Relaxed structures: Zn0.4375Cd0.5625Te/Zn0.0625Cd0.0625Mg0.875Te on Zn0.1875Cd0.8125Te(001)

Each layer is strained to the substrate's lattice, and an alloy is one quasirandom cell.

Bulk Zn0.0625Cd0.0625Mg0.875Te, strained in its (001) plane (1 Cd, 14 Mg, 16 Te and 1 Zn atoms), relaxed in r2SCAN+rVV10:
32
Lattice="9.1146 0 0 0 9.1146 0 0 0 12.8501" pbc="T T T"
Mg 4.561 0.003 0.804
Cd 9.08 0.025 0.846
Mg 4.587 4.529 0.813
Mg -0.001 4.555 0.831
Te 2.305 0.004 2.434
Te 2.295 4.557 2.408
Te 6.789 0.088 2.508
Te 6.843 4.478 2.479
Mg 2.279 2.287 4.025
Zn 6.828 2.293 4.031
Mg 2.28 6.833 4.017
Mg 6.835 6.834 4.017
Te 4.632 2.283 5.566
Te 9.033 2.275 5.553
Te 0.001 6.833 5.612
Te 4.557 6.829 5.619
Mg 4.563 0.003 7.199
Mg 9.111 0.003 7.202
Mg 9.107 4.546 7.199
Mg 4.569 4.551 7.216
Te 2.28 0.005 8.815
Te 2.276 4.551 8.814
Te 6.841 4.559 8.83
Te 6.837 9.111 8.825
Mg 2.279 2.279 10.438
Mg 6.835 2.278 10.432
Mg 2.28 6.836 10.442
Mg 6.835 6.836 10.441
Te 4.56 2.269 12.037
Te 9.112 2.312 12.03
Te 4.566 6.824 12.064
Te 9.107 6.822 12.055

A superlattice of the two layers (16 Cd, 20 Mg, 48 Te and 12 Zn atoms), relaxed in r2SCAN:
96
Lattice="9.1146 0 0 0 9.1146 0 0 0 37.8271" pbc="T T T"
Zn 0.003 0.036 0.643
Cd 4.544 0.038 0.653
Zn -0.001 4.521 0.67
Cd 4.54 4.517 0.718
Te 6.939 0.003 2.149
Te 2.167 0.107 2.194
Te 6.952 4.553 2.206
Te 2.145 4.444 2.251
Zn 2.2 2.249 3.77
Cd 6.884 2.254 3.835
Cd 2.216 6.854 3.775
Cd 6.9 6.858 3.826
Te 4.419 2.271 5.251
Te 0.119 2.166 5.417
Te 4.545 6.833 5.38
Te 0.015 6.948 5.542
Zn 0.04 0.04 7.019
Cd 4.506 0.04 6.994
Cd 0.042 4.517 6.985
Cd 4.499 4.508 6.986
Te 6.94 0.115 8.488
Te 2.166 0.002 8.614
Te 6.84 4.443 8.58
Te 2.259 4.557 8.709
Zn 2.235 2.253 10.077
Zn 6.916 2.253 10.066
Zn 2.212 6.863 10.083
Cd 6.901 6.863 10.064
Te 4.571 2.243 11.383
Te 4.447 6.859 11.494
Te 0.016 2.271 11.596
Te 0.111 6.843 11.706
Zn 0.039 0.035 13.102
Cd 4.511 0.036 13.12
Zn 0.04 4.522 13.084
Cd 4.509 4.511 13.053
Te 6.928 4.556 14.528
Te 6.941 -0.001 14.566
Te 2.167 0.104 14.706
Te 2.18 4.445 14.672
Zn 2.233 2.282 16.227
Cd 6.861 2.289 16.209
Cd 2.245 6.823 16.236
Cd 6.873 6.825 16.204
Te 4.452 2.282 17.721
Te 0.09 2.319 17.797
Te 4.577 6.831 17.854
Te 9.097 6.802 17.928
Mg 4.557 0.043 19.388
Mg 4.56 4.511 19.402
Cd 9.103 0.05 19.48
Mg 0 4.516 19.491
Te 2.303 4.551 21.031
Te 2.333 0.009 21.055
Te 6.779 0.103 21.091
Te 6.813 4.46 21.065
Mg 2.284 2.287 22.634
Zn 6.815 2.291 22.629
Mg 2.29 6.831 22.618
Mg 6.827 6.832 22.582
Te 9.03 2.28 24.137
Te 4.63 2.286 24.164
Te 4.57 6.835 24.206
Te 9.106 6.836 24.184
Mg 4.578 0.012 25.781
Mg 9.099 0.011 25.772
Mg 9.098 4.547 25.774
Mg 4.576 4.552 25.788
Te 2.282 0.006 27.369
Te 2.28 4.554 27.371
Te 6.838 4.561 27.399
Te 6.839 9.113 27.398
Mg 2.296 2.279 28.984
Mg 6.827 2.279 28.989
Mg 2.296 6.838 28.992
Mg 6.828 6.839 28.999
Te 0.003 2.311 30.555
Te 4.563 2.278 30.61
Te 4.57 6.836 30.633
Te 9.113 6.81 30.578
Mg 4.583 0.013 32.233
Cd 9.091 0.016 32.207
Mg 4.586 4.543 32.236
Mg 9.102 4.547 32.2
Te 2.265 4.563 33.778
Te 2.296 9.11 33.819
Te 6.831 0.069 33.907
Te 6.868 4.494 33.867
Mg 2.233 2.293 35.373
Zn 6.884 2.297 35.393
Mg 2.233 6.823 35.393
Mg 6.892 6.825 35.433
Te 4.629 2.299 36.803
Te 4.544 6.816 36.91
Te 9.042 2.287 36.98
Te 0.025 6.828 37.093
